Relaxed structures from a DFT study of these cases:
- an O vacancy with added H near the interface of amorphous Al2O3 on amorphous InGaZnO4
- an O vacancy near the interface of amorphous Al2O3 on amorphous InGaZnO4

They can include metastable forms and reference structures, such as a clean host or a free molecule. Learned potentials proposed many of the starting structures, and made any amorphous part.

A periodic cell (Al52Ga20HIn20O157Zn20, charge +3), relaxed in r2SCAN:
270
Lattice="11 0 0 0 11 0 0 0 25.6374" pbc="T T T"
O 7.534 9.476 0.244
O 0.264 9.93 0.229
Ga 8.297 3.689 0.306
In 2.561 3.959 0.493
Zn 6.888 0.259 0.617
O 5.64 7.195 0.628
Zn 3.538 0.548 0.671
Ga 5.698 5.31 1.025
O 8.957 5.299 0.998
In 9.396 9.076 0.992
In 10.925 6.146 1.116
In 3.548 7.483 1.12
O 5.889 3.25 1.173
O 1.384 7.723 1.156
O 3.851 5.346 1.421
O 0.427 1.005 1.739
O 3.173 2.205 1.69
O 9.083 2.656 1.675
Zn 10.987 2.955 1.7
O 3.26 9.9 1.688
Zn 1.397 9.625 1.839
O 0.925 4.576 2.176
O 5.766 0.286 2.324
Ga 5.64 2.125 2.535
O 9.609 7.527 2.487
O 8.774 10.549 2.464
O 6.378 5.661 2.803
Zn 8.391 5.792 2.809
Ga 10.33 0.346 3.012
O 4.238 7.75 3.141
Ga 2.817 2.104 3.471
O 0.322 9.753 3.484
In 4.147 9.951 3.545
Zn 8.738 2.895 3.553
O 7.021 2.039 3.835
Zn 4.846 4.813 3.814
O 1.016 6.78 3.834
O 4.556 2.785 3.911
Ga 1.293 4.932 4.009
Ga 10.636 7.986 3.958
In 7.32 10.897 3.958
O 1.44 3.032 4.158
O 9.264 4.619 4.179
In 6.01 7.413 4.254
O 9.972 1.428 4.449
Zn 2.838 7.168 4.373
O 2.895 0.542 4.479
O 5.876 9.543 4.585
O 3.135 5.22 4.668
O 7.884 7.102 5.009
Zn 1.414 10.227 5.048
O 2.869 8.964 5.134
O 6.183 4.511 5.342
Ga 5.874 2.689 5.437
Zn 0.216 2.847 5.585
O 10.501 8.226 5.752
O 8.242 10.205 5.763
In 8.287 5.193 5.888
O 0.799 4.933 5.978
O 5.04 7.027 6.122
O 7.108 1.624 6.317
In 9.612 0.609 6.417
Zn 3.063 1.103 6.502
O 4.373 2.556 6.629
In 2.723 4.235 6.639
Zn 0.232 6.641 6.741
In 8.57 8.286 6.675
O 0.537 10.759 6.656
O 9.782 2.737 6.902
In 3.899 8.536 6.878
O 1.632 2.421 7.036
Zn 5.602 5.483 7.154
O 4.347 10.671 7.285
O 9.334 6.394 7.41
In 6.577 10.935 7.46
O 1.731 7.804 7.601
O 7.309 4.625 7.678
Ga 0.866 9.437 7.903
O 7.057 8.961 8.032
In 7.948 2.677 8.112
O 4.115 4.686 8.088
O 8.57 0.547 8.296
In 0.086 3.219 8.512
Ga 4.612 2.905 8.582
O 6.154 1.798 8.739
O 10.283 9.117 8.815
O 4.093 8.507 8.948
Zn 8.302 5.63 9.103
O 2.009 10.294 9.104
Ga 3.866 10.519 9.148
O 1.437 4.443 9.306
O 3.528 1.566 9.477
O 9.166 3.719 9.522
Zn 2.484 7.477 9.472
O 6.312 6.251 9.663
In 6.063 8.304 9.763
Zn 1.632 1.002 9.923
O 10.826 1.57 9.879
In 9.567 10.892 9.982
O 5.471 10.435 10.124
Ga 10.371 7.921 10.29
O 5.026 3.527 10.392
O 9.11 6.662 10.493
Zn 6.223 1.286 10.566
Ga 5.14 5.308 10.741
O 3.489 6.3 10.745
O 0.998 7.203 10.69
O 8.095 1.099 11.108
In 1.567 5.135 11.236
Ga 3.683 2.441 11.345
In 9.536 2.923 11.434
O 9.793 9.391 11.396
O 2.242 1.266 11.731
O 3.19 9.214 11.745
O 5.702 8.358 11.928
H 8.138 0.863 12.047
O 5.057 1.383 12.119
Zn 4.83 10.267 12.094
O 3.011 3.914 12.207
Zn 9.168 5.838 12.238
Ga 3.983 7.423 12.161
O 10.792 4.465 12.323
O 8.074 4.213 12.364
O 5.322 5.895 12.558
O 10.251 1.295 12.651
Ga 1.901 9.099 13.027
Ga 1.085 1.246 13.096
Ga 6.555 7.16 13.193
O 8.357 7.482 13.16
Ga 9.555 8.908 13.163
O 0.282 8.181 13.398
O 2.775 7.464 13.601
Ga 5.759 1.464 13.858
O 5.632 10.632 13.945
O 7.506 2.018 13.977
Al 7.779 3.829 14.035
Zn 3.594 4.291 13.982
O 1.553 10.645 13.972
O 1.554 5.19 14.146
Al 0.02 4.218 14.218
O 0.889 2.568 14.314
Al 0.775 6.784 14.367
O 9.445 10.145 14.508
In 9.456 1.273 14.622
O 10.168 5.986 14.613
O 4.995 2.825 14.748
O 9.382 3.499 14.788
O 7.242 5.448 14.822
O 5.712 7.749 14.773
Al 5.203 9.43 15.089
O 3.435 9.279 15.227
O 4.072 5.799 15.341
Al 3.323 7.446 15.427
Al 8.75 6.239 15.693
Al 2.067 10.385 15.739
O 2.856 3.559 15.875
O 1.654 6.959 15.894
Al 5.773 5.984 15.95
Al 1.311 2.481 16.108
Al 2.023 5.138 16.064
O 2.295 1.022 16.249
O 0.419 4.169 16.217
O 8.802 7.976 16.182
Al 9.733 9.524 16.196
Al 4.476 3.118 16.445
O 0.504 9.699 16.4
O 10.506 1.737 16.456
Al 9.754 3.42 16.711
O 5.693 9.539 16.756
O 5.714 4.366 16.891
O 8.295 10.36 16.879
O 8.752 4.951 16.961
O 7.957 2.492 17.125
Al 7.306 8.727 17.104
O 6.741 6.851 17.206
O 3.858 7.594 17.264
Al 7.286 4.057 17.607
O 2.818 10.124 17.636
Al 7.952 0.853 17.828
O 4.351 2.017 17.811
O 2.405 5.222 17.816
Al 4.3 9.2 17.836
Al 2.675 1.048 18.108
O 1.494 2.555 18.063
Al 1.003 9.555 18.145
Al 2.709 6.838 18.386
O 10.187 3.422 18.525
O 1.373 7.921 18.63
O 6.457 0.447 18.655
Al 1.127 4.277 18.666
O 10.223 9.097 18.655
O 0.949 0.201 18.841
Al 10.886 1.75 18.763
O 9.353 0.802 18.901
O 0.058 5.68 18.861
O 7.134 8.669 18.858
Al 7.234 6.845 19.021
O 7.485 4.668 19.244
Al 9.421 4.982 19.287
O 8.949 6.753 19.3
Al 10.681 7.393 19.284
Al 5.155 1.51 19.404
O 4.657 9.271 19.611
O 3.438 0.862 19.781
Al 9.46 10.257 19.763
Al 6.44 9.99 19.909
O 3.486 6.707 19.959
O 5.995 6.404 20.229
O 1.879 4.237 20.347
O 6.003 2.795 20.409
O 0.485 1.893 20.495
Al 6.172 4.63 20.727
O 8.007 10.348 20.693
Al 0.992 0.166 20.753
Al 4.887 7.737 20.769
O 2.119 9.762 20.832
O 5.567 0.356 20.911
Al 3.806 10.473 20.928
O 9.787 4.665 20.988
O 0.109 7.425 21.016
Al 2.961 5.464 21.077
O 10.497 10.304 21.132
Al 1.324 3 21.507
O 6.247 8.774 21.5
O 4.409 4.577 21.614
Al 6.599 1.667 21.803
Al 1.679 8.159 21.766
Al 0.077 5.757 21.859
O 3.635 8.245 22.003
O 8.253 2.342 22.247
O 1.853 6.278 22.179
Al 7.6 9.634 22.244
O 7.19 4.873 22.256
Al 8.852 4.168 22.411
O 2.727 2.447 22.488
O 1.018 0.457 22.562
O 0.491 3.987 22.666
O 3.87 10.931 22.756
Al 4.158 3.388 22.91
Al 10.634 10.229 22.915
O 7.001 0.13 23.096
O 5.619 2.415 23.122
O 9.793 5.908 23.129
O 9.081 9.076 23.058
Al 2.489 0.858 23.315
O 0.802 8.845 23.28
O 5.035 6.458 23.57
Al 4.143 7.922 23.641
Al 6.58 5.761 23.674
Al 5.338 10.852 23.75
Al 9.279 7.437 23.774
Al 8.677 1.685 23.854
O 10.006 0.543 24.204
O 9.318 3.509 24.201
O 7.576 7.159 24.209
Al 0.093 3.959 24.344
O 5.354 9.145 24.251
O 4.056 3.509 24.686
O 2.851 8.058 24.809
O 2.146 0.568 24.979
Al 5.72 2.692 25.004
Al 1.065 8.395 25.012
O 6.669 4.59 25.051
O 5.177 0.847 25.232
O 7.506 1.959 25.196
O 1.017 5.183 25.195
O 10.284 7.661 25.226
Al 6.533 8.219 25.192
O 0.6 2.626 25.394
Al 0.44 0.784 25.503

A periodic cell (Al52Ga20HIn20O157Zn20, charge +3), relaxed in r2SCAN:
270
Lattice="11 0 0 0 11 0 0 0 25.6374" pbc="T T T"
O 7.527 9.48 0.24
O 0.262 9.936 0.225
Ga 8.297 3.7 0.31
In 2.559 3.962 0.497
Zn 6.893 0.267 0.627
O 5.626 7.193 0.615
Zn 3.541 0.547 0.678
Ga 5.693 5.311 1.026
O 8.949 5.312 1.004
In 9.391 9.084 0.988
In 10.921 6.152 1.123
In 3.538 7.485 1.126
O 5.885 3.26 1.17
O 1.378 7.73 1.156
O 3.846 5.347 1.43
O 0.434 1.011 1.738
O 3.187 2.207 1.702
O 9.094 2.666 1.669
Zn 10.995 2.964 1.716
O 3.25 9.901 1.691
Zn 1.387 9.632 1.843
O 0.935 4.588 2.175
O 5.742 0.296 2.317
O 8.756 10.576 2.432
Ga 5.601 2.136 2.528
O 9.603 7.539 2.485
O 6.366 5.671 2.8
Zn 8.38 5.81 2.818
Ga 10.314 0.358 2.995
O 4.224 7.755 3.143
Ga 2.796 2.111 3.481
Zn 8.715 2.91 3.542
O 0.304 9.765 3.483
In 4.13 9.957 3.551
O 6.998 2.058 3.811
Zn 4.822 4.83 3.813
O 1.01 6.789 3.827
O 4.532 2.798 3.918
In 7.3 10.919 3.939
Ga 1.297 4.942 4.017
Ga 10.63 7.993 3.958
O 1.407 3.037 4.144
O 9.255 4.627 4.179
In 5.999 7.424 4.249
O 9.959 1.448 4.421
Zn 2.83 7.172 4.387
O 2.88 0.549 4.487
O 5.864 9.555 4.58
O 3.123 5.228 4.696
O 7.876 7.1 4.987
O 2.856 8.969 5.14
Zn 1.4 10.229 5.052
O 6.168 4.526 5.33
Ga 5.844 2.707 5.431
Zn 0.201 2.889 5.59
O 8.249 10.21 5.706
O 10.493 8.235 5.751
In 8.279 5.195 5.888
O 0.787 4.954 5.983
O 5.034 7.047 6.121
O 7.076 1.639 6.293
In 9.616 0.619 6.365
Zn 3.047 1.126 6.509
O 4.362 2.572 6.649
In 8.547 8.301 6.64
In 2.685 4.27 6.72
O 0.535 10.767 6.663
Zn 0.214 6.658 6.759
O 9.771 2.748 6.893
In 3.886 8.549 6.886
O 1.614 2.435 7.041
Zn 5.589 5.481 7.121
O 4.333 10.683 7.285
O 9.309 6.422 7.406
In 6.558 10.954 7.435
O 1.713 7.819 7.623
O 7.293 4.636 7.672
Ga 0.864 9.463 7.927
O 7.055 8.983 8.014
In 7.935 2.683 8.105
O 4.136 4.698 8.113
O 8.566 0.551 8.197
In 0.073 3.2 8.526
Ga 4.645 2.901 8.593
O 6.163 1.774 8.762
O 10.289 9.145 8.858
O 4.09 8.513 8.951
Zn 8.319 5.666 9.094
O 2.022 10.305 9.121
O 1.415 4.511 9.224
Ga 3.88 10.544 9.154
O 3.523 1.581 9.486
O 9.166 3.768 9.482
Zn 2.482 7.482 9.484
O 6.349 6.272 9.691
In 6.064 8.316 9.751
O 10.835 1.573 9.919
In 9.478 10.911 9.918
Zn 1.629 0.992 9.969
O 5.489 10.43 10.125
Ga 10.401 7.97 10.343
O 5.055 3.542 10.39
O 9.133 6.706 10.511
Zn 6.414 1.216 10.607
Ga 5.152 5.318 10.727
O 3.489 6.288 10.74
O 1.011 7.204 10.734
O 8.241 1.14 11.08
In 1.556 5.095 11.197
Ga 3.749 2.422 11.323
In 9.385 2.888 11.386
O 9.875 9.481 11.459
O 2.317 1.209 11.763
O 3.194 9.202 11.752
O 5.699 8.348 11.93
O 5.123 1.373 12.088
Zn 4.846 10.264 12.085
O 2.989 3.865 12.182
Zn 9.176 5.815 12.219
Ga 3.978 7.411 12.156
O 10.766 4.364 12.29
H 10.004 0.425 12.365
O 8.04 4.225 12.388
O 5.308 5.884 12.563
O 10.347 1.23 12.784
Ga 1.899 9.07 13.022
Ga 1.266 1.232 13.194
Ga 6.546 7.151 13.184
O 8.352 7.466 13.167
Ga 9.544 8.878 13.182
O 0.278 8.171 13.42
O 2.772 7.447 13.608
Ga 5.77 1.456 13.836
Zn 3.595 4.284 13.953
O 1.591 10.602 14.008
O 5.619 10.626 13.951
O 7.484 2.044 14.095
Al 7.786 3.836 14.063
O 1.553 5.165 14.117
Al 0.022 4.191 14.186
O 0.902 2.556 14.329
Al 0.789 6.759 14.354
O 9.467 10.138 14.522
O 10.171 5.963 14.586
O 4.944 2.798 14.715
In 9.347 1.244 14.757
O 9.404 3.474 14.785
O 7.251 5.446 14.832
O 5.724 7.734 14.778
Al 5.212 9.415 15.089
O 4.074 5.784 15.342
O 3.452 9.253 15.251
Al 3.326 7.429 15.433
Al 8.761 6.233 15.68
Al 2.093 10.356 15.776
O 2.855 3.549 15.884
Al 5.778 5.977 15.949
O 1.655 6.933 15.889
Al 1.321 2.479 16.127
Al 2.032 5.124 16.069
O 0.428 4.166 16.218
O 8.812 7.967 16.184
Al 9.755 9.505 16.216
O 2.294 1.01 16.254
Al 4.48 3.099 16.428
O 0.519 9.683 16.418
O 10.517 1.737 16.487
Al 9.779 3.434 16.72
O 5.705 9.528 16.758
O 5.727 4.343 16.869
O 8.312 10.37 16.868
O 8.76 4.946 16.951
O 7.973 2.48 17.128
Al 7.311 8.716 17.103
O 6.742 6.844 17.211
O 3.862 7.579 17.272
Al 7.295 4.048 17.601
O 2.828 10.116 17.643
Al 7.955 0.847 17.847
O 4.357 2.007 17.807
O 2.41 5.215 17.823
Al 4.311 9.186 17.836
Al 2.682 1.046 18.115
O 1.502 2.553 18.072
Al 1.012 9.549 18.165
Al 2.716 6.829 18.397
O 10.193 3.422 18.532
O 1.378 7.912 18.636
O 6.459 0.437 18.658
Al 1.134 4.275 18.677
O 10.226 9.093 18.657
O 0.956 0.2 18.845
Al 10.889 1.746 18.765
O 9.358 0.795 18.913
O 0.061 5.675 18.865
O 7.15 8.668 18.858
Al 7.239 6.84 19.022
O 7.492 4.66 19.239
Al 9.425 4.977 19.298
O 8.953 6.747 19.303
Al 10.684 7.386 19.289
Al 5.158 1.502 19.407
O 4.665 9.261 19.611
O 3.443 0.856 19.784
Al 9.463 10.248 19.773
Al 6.444 9.981 19.915
O 3.491 6.702 19.97
O 5.999 6.398 20.227
O 6.01 2.788 20.409
O 1.88 4.237 20.357
O 0.487 1.893 20.498
Al 6.174 4.624 20.728
O 8.009 10.345 20.7
Al 0.995 0.167 20.759
Al 4.892 7.73 20.777
O 2.118 9.76 20.827
O 5.569 0.348 20.912
Al 3.809 10.464 20.934
O 9.792 4.661 20.996
O 0.111 7.422 21.02
Al 2.964 5.461 21.088
O 10.502 10.301 21.137
Al 1.322 2.999 21.514
O 6.255 8.766 21.499
O 4.412 4.57 21.613
Al 6.601 1.661 21.809
Al 1.679 8.162 21.769
Al 0.081 5.757 21.869
O 3.637 8.259 22.002
O 1.858 6.282 22.186
O 8.254 2.343 22.254
O 7.191 4.873 22.254
Al 7.6 9.634 22.252
Al 8.852 4.17 22.418
O 2.728 2.447 22.491
O 1.022 0.459 22.565
O 0.496 3.992 22.673
O 3.871 10.933 22.757
Al 4.159 3.387 22.913
Al 10.636 10.232 22.922
O 6.996 0.13 23.097
O 5.62 2.416 23.123
O 9.79 5.911 23.13
O 9.082 9.08 23.063
Al 2.492 0.86 23.32
O 0.803 8.848 23.281
O 5.033 6.462 23.544
Al 4.14 7.924 23.642
Al 6.577 5.764 23.67
Al 9.276 7.439 23.778
Al 5.336 10.855 23.756
Al 8.683 1.695 23.863
O 10.011 0.552 24.206
O 9.322 3.515 24.205
O 7.571 7.164 24.206
O 5.35 9.146 24.25
Al 0.096 3.965 24.352
O 4.055 3.515 24.687
O 2.848 8.056 24.809
O 2.151 0.573 24.983
Al 5.721 2.697 25.005
O 6.668 4.595 25.047
Al 1.063 8.397 25.015
O 5.177 0.852 25.234
O 7.507 1.965 25.199
O 1.014 5.195 25.197
O 10.281 7.665 25.227
Al 6.528 8.222 25.192
O 0.61 2.635 25.399
Al 0.445 0.792 25.507

A periodic cell (Al52Ga20HIn20O157Zn20, charge +1), relaxed in r2SCAN:
270
Lattice="11 0 0 0 11 0 0 0 25.6374" pbc="T T T"
O 7.599 9.537 0.241
Ga 8.272 3.781 0.342
O 0.308 9.955 0.259
Zn 6.907 0.317 0.548
In 2.576 3.966 0.495
Zn 3.641 0.531 0.658
O 5.712 7.216 0.669
Ga 5.697 5.328 1.133
O 8.962 5.351 1.107
In 3.572 7.514 1.091
O 1.395 7.733 1.144
In 9.42 9.103 1.133
O 5.92 3.27 1.196
In 10.952 6.162 1.19
O 3.841 5.404 1.328
O 3.376 9.75 1.493
O 3.129 2.215 1.576
O 9.034 2.655 1.619
Zn 10.933 2.892 1.667
O 0.436 0.987 1.771
Zn 1.513 9.646 1.864
O 5.63 0.332 2.063
O 0.907 4.457 2.177
Ga 5.796 2.077 2.551
O 9.697 7.518 2.599
O 8.867 10.487 2.654
O 6.38 5.566 2.932
Zn 8.455 5.788 2.978
Ga 10.446 0.276 3.139
O 4.324 7.721 3.136
In 4.472 9.894 3.304
Ga 2.885 1.95 3.353
Zn 8.755 2.767 3.525
O 0.488 9.696 3.551
O 1.111 6.673 3.75
O 7.088 1.859 3.886
O 4.605 2.618 3.885
O 3.006 0.245 3.986
Ga 1.355 4.8 3.951
Ga 10.819 7.952 4.031
Zn 5.015 4.631 4.069
O 1.671 2.885 4.302
O 9.2 4.464 4.252
Zn 2.921 7.092 4.339
In 6.07 7.331 4.347
O 6.195 9.412 4.336
O 9.986 1.42 4.472
In 7.656 10.871 4.493
O 3.199 5.125 4.584
Zn 1.775 10.182 5.012
O 7.95 6.883 5.093
O 3.03 8.758 5.294
Ga 5.715 2.208 5.506
Zn 0.015 2.695 5.559
O 6.153 4.031 5.577
O 0.73 4.653 5.785
O 10.753 7.997 5.863
O 8.92 10.01 5.892
In 8.156 4.909 5.963
O 6.63 0.777 6.213
In 2.718 3.775 6.24
O 5.162 6.707 6.189
O 4.081 2.053 6.528
Zn 0.241 6.241 6.668
In 8.689 8.1 6.778
O 0.975 10.535 6.756
In 3.938 8.133 7.033
O 1.366 2.319 7.052
O 9.587 2.424 7.105
In 9.899 0.28 7.181
Zn 2.688 0.683 7.234
O 9.396 6.102 7.381
Zn 5.56 5.255 7.502
O 1.79 7.225 7.549
Ga 0.828 8.835 7.563
O 4.129 10.208 7.731
O 7.359 4.374 7.848
O 3.883 4.329 7.899
O 6.975 8.595 7.975
In 6.278 10.666 8.011
Ga 4.336 2.586 8.412
O 10.158 8.786 8.428
In 7.911 2.459 8.521
O 8.273 0.277 8.599
In 0.117 2.94 8.621
O 5.928 1.738 8.805
Zn 8.54 5.443 9.041
O 3.035 1.374 9.12
O 4.143 7.833 9.112
O 10.773 0.886 9.173
O 1.865 9.355 9.181
Zn 2.192 7.164 9.506
O 5.909 5.73 9.565
Ga 3.764 9.62 9.588
O 9.415 3.751 9.652
Zn 1.374 0.06 9.772
In 6.274 7.793 9.798
O 1.419 3.717 10
Ga 10.063 7.94 10.083
O 5.605 10.002 10.107
O 8.488 6.926 10.345
O 4.404 3.202 10.371
In 9.25 0.317 10.527
O 0.479 6.852 10.488
Ga 2.663 2.465 10.7
Ga 4.689 4.976 10.659
O 7.818 1.84 10.755
Zn 5.888 1.855 10.858
O 3.058 6.061 10.922
O 9.761 9.447 11.261
O 1.829 0.92 11.361
O 3.339 9.526 11.511
In 1.209 5.084 11.599
In 9.059 3.225 11.697
O 5.686 7.646 11.89
Zn 5.067 10.416 11.998
Zn 8.559 6.115 12.214
O 10.161 1.452 12.31
O 2.335 3.181 12.445
Ga 4.07 6.843 12.353
O 5.088 1.314 12.478
O 10.328 4.718 12.503
O 4.758 5.132 12.549
O 7.63 4.479 12.56
Ga 1.135 1.552 12.898
Ga 2.157 9.333 12.89
Ga 9.735 9.08 13.082
O 8.364 7.81 13.204
O 0.472 8.379 13.293
O 3.005 7.706 13.527
Ga 6.559 8.098 13.46
Zn 3.788 3.788 13.558
O 6.103 9.869 13.607
O 1.633 10.865 13.827
O 1.398 5.399 13.884
O 7.573 2.092 13.992
Ga 5.799 1.466 14.243
O 0.497 2.564 14.304
Al 7.375 3.955 14.251
Al 10.779 4.52 14.311
Al 0.768 7.011 14.378
O 9.576 10.361 14.393
In 9.524 1.512 14.48
O 5.51 3.382 14.732
O 10.187 6.292 14.812
O 9.204 3.752 14.918
O 5.481 7.668 14.921
O 7.269 5.644 15.058
Al 5.183 10.215 15.092
O 3.502 9.556 15.172
Al 3.602 7.634 15.33
O 4.073 5.727 15.53
O 2.87 3.569 15.55
Al 2.034 10.54 15.574
O 1.861 7.095 15.748
Al 2.211 5.266 15.848
Al 8.73 6.441 15.832
Al 1.262 2.613 16.028
Al 5.821 6.25 16.045
O 0.475 4.326 16.107
Al 9.733 9.752 16.074
O 2.226 1.133 16.217
Al 4.53 3.804 16.229
O 8.783 8.229 16.155
O 0.51 9.829 16.313
O 10.483 1.908 16.56
Al 9.723 3.59 16.731
O 5.712 9.729 16.722
O 8.329 10.599 16.802
H 5.046 1.639 16.97
O 5.756 4.73 17.122
Al 7.334 8.969 17.093
O 7.961 2.736 17.207
O 8.839 5.179 17.151
O 3.942 7.73 17.227
O 6.835 7.12 17.287
O 4.636 2.342 17.509
O 2.822 10.248 17.612
Al 7.323 4.295 17.72
O 2.46 5.288 17.677
Al 8.009 1.059 17.789
Al 4.314 9.343 17.781
Al 2.515 1.086 18.044
O 1.559 2.696 17.988
Al 1.016 9.67 18.057
Al 2.741 6.929 18.264
O 10.284 3.598 18.521
O 1.42 8.043 18.522
O 6.487 0.645 18.586
Al 1.154 4.415 18.587
Al 10.891 1.891 18.672
O 10.28 9.251 18.652
O 0.953 0.325 18.782
O 0.128 5.852 18.823
O 9.365 0.946 18.909
O 7.261 8.943 18.866
Al 7.316 7.11 19.071
Al 9.48 5.174 19.259
Al 10.76 7.556 19.267
Al 5.26 1.726 19.36
O 7.568 4.852 19.353
O 9.023 6.956 19.356
O 3.557 1.08 19.536
O 4.689 9.443 19.561
Al 9.448 10.381 19.746
O 3.499 6.828 19.87
Al 6.462 10.188 19.9
O 6.041 6.607 20.226
O 1.909 4.357 20.285
O 0.538 2.006 20.429
O 6.07 2.973 20.374
Al 0.963 0.284 20.748
Al 6.234 4.815 20.739
Al 4.878 7.9 20.721
O 8.015 10.564 20.713
O 5.57 0.561 20.839
O 2.184 9.958 20.782
Al 3.841 10.716 20.812
O 9.86 4.812 20.961
Al 2.988 5.591 21.012
O 0.208 7.573 20.986
O 10.498 10.397 21.118
Al 1.347 3.128 21.46
O 6.239 8.96 21.454
O 4.437 4.711 21.559
Al 6.651 1.807 21.811
Al 0.119 5.894 21.849
Al 1.732 8.285 21.778
O 3.638 8.296 21.988
O 8.315 2.459 22.246
O 1.889 6.357 22.157
Al 7.614 9.764 22.23
O 7.242 5.006 22.27
O 2.764 2.546 22.421
Al 8.918 4.317 22.401
O 1.022 0.573 22.541
O 3.889 0.041 22.662
O 0.504 4.064 22.661
Al 4.182 3.522 22.877
Al 10.641 10.323 22.917
O 6.957 0.229 23.043
O 9.082 9.163 23.028
O 5.671 2.604 23.07
O 9.819 6.05 23.089
Al 2.51 0.957 23.293
O 0.815 8.945 23.279
O 5.053 6.494 23.565
Al 4.149 7.943 23.632
Al 6.604 5.825 23.724
Al 5.324 10.881 23.698
Al 9.281 7.544 23.801
Al 8.756 1.831 23.869
O 10.024 0.607 24.194
O 9.347 3.632 24.209
O 7.587 7.236 24.22
O 5.36 9.182 24.25
Al 0.132 3.98 24.354
O 4.062 3.576 24.649
O 2.829 8.044 24.754
O 2.194 0.59 24.947
Al 5.729 2.759 24.978
Al 1.062 8.436 25.031
O 5.178 0.936 25.104
O 7.517 2.031 25.145
O 6.687 4.65 25.086
O 1.01 5.202 25.233
Al 6.558 8.284 25.234
O 10.274 7.724 25.259
O 0.599 2.617 25.371
Al 0.498 0.781 25.531
